Relaxed structures: AgMnAlTe3

In AgMnAlTe3, every Mn atom was replaced by Mg, Ca or Cu. Each began in the structure of AgMnAlTe3, and the atoms and the lattice relaxed within its symmetry.

AgMnAlTe3 (P1), spin-polarized, relaxed in PBEsol:
12
Lattice="4.5673 2.1591 5.6424 7.2727 -2.1611 -0.0366 2.7022 4.3134 -5.6753" pbc="T T T"
Ag 9.97 2.154 -5.669
Al 6.656 4.313 -3.661
Te 4.067 4.31 -3.238
Mn 3.368 2.153 -1.864
Mn 10.639 4.309 -1.899
Te 8.035 0 -1.48
Te 8.034 4.316 -1.478
Ag 7.266 2.158 0.008
Te 4.571 2.159 0.549
Te 11.842 4.315 0.514
Al 11.225 2.156 1.979
Te 8.636 2.152 2.403

AgCaAlTe3 (P1), relaxed in PBEsol:
12
Lattice="4.1266 1.1738 5.7123 7.7107 -3.1042 -0.1983 2.3644 4.1118 -6.346" pbc="T T T"
Al 6.412 3.459 -4.424
Te 3.854 3.12 -4.125
Ca 9.86 2 -2.702
Ca 2.76 0.91 -2.285
Te 7.452 3.825 -2.079
Te 8.062 -0.37 -1.861
Te 11.601 2.567 -0.059
Ag 7.245 1.875 0.026
Ag 7.855 -2.32 0.244
Te 4.5 1.476 0.357
Al 11.148 0.438 1.506
Te 8.59 0.098 1.805

AgCuAlTe3 (P1), relaxed in PBEsol:
12
Lattice="4.4927 2.0864 5.5581 7.1605 -2.0847 -0.0427 2.6681 4.1695 -5.5991" pbc="T T T"
Ag 9.853 2.085 -5.554
Al 6.518 4.169 -3.64
Te 3.954 4.171 -3.103
Cu 10.482 4.171 -1.889
Cu 3.322 2.086 -1.847
Te 8.004 0 -1.484
Te 8.004 4.171 -1.483
Ag 7.185 2.086 0.046
Te 4.476 2.085 0.441
Te 11.637 4.171 0.4
Al 11.01 2.085 1.917
Te 8.447 2.087 2.454

AgCuAlTe3 (P1), held on the lattice of AgMnAlTe3, relaxed in r2SCAN:
12
Lattice="4.6277 2.1888 5.7342 7.3785 -2.1894 -0.0455 2.7499 4.3763 -5.7786" pbc="T T T"
Ag 2.804 4.377 -5.71
Al 6.712 4.375 -3.76
Te 4.106 4.376 -3.181
Cu 3.417 2.188 -1.925
Te 8.229 0 -1.565
Te 8.228 4.377 -1.565
Ag 7.432 2.189 0.024
Te 4.58 2.188 0.507
Te 11.958 4.375 0.462
Al 11.341 2.187 1.974
Te 8.735 2.188 2.553
Cu 8.045 0 3.808

AgCuAlTe3 (P1), held on the lattice of AgMnAlTe3, relaxed in PBEsol:
12
Lattice="4.5672 2.159 5.6421 7.2727 -2.1612 -0.0365 2.7022 4.3136 -5.6751" pbc="T T T"
Ag 2.748 4.313 -5.605
Al 6.611 4.312 -3.687
Te 4.007 4.315 -3.128
Cu 3.37 2.156 -1.881
Te 8.117 -0.003 -1.492
Te 8.115 4.314 -1.49
Ag 7.317 2.155 0.035
Te 11.813 4.313 0.433
Te 4.542 2.157 0.468
Al 11.18 2.154 1.953
Te 8.576 2.157 2.512
Cu 7.938 -0.002 3.759
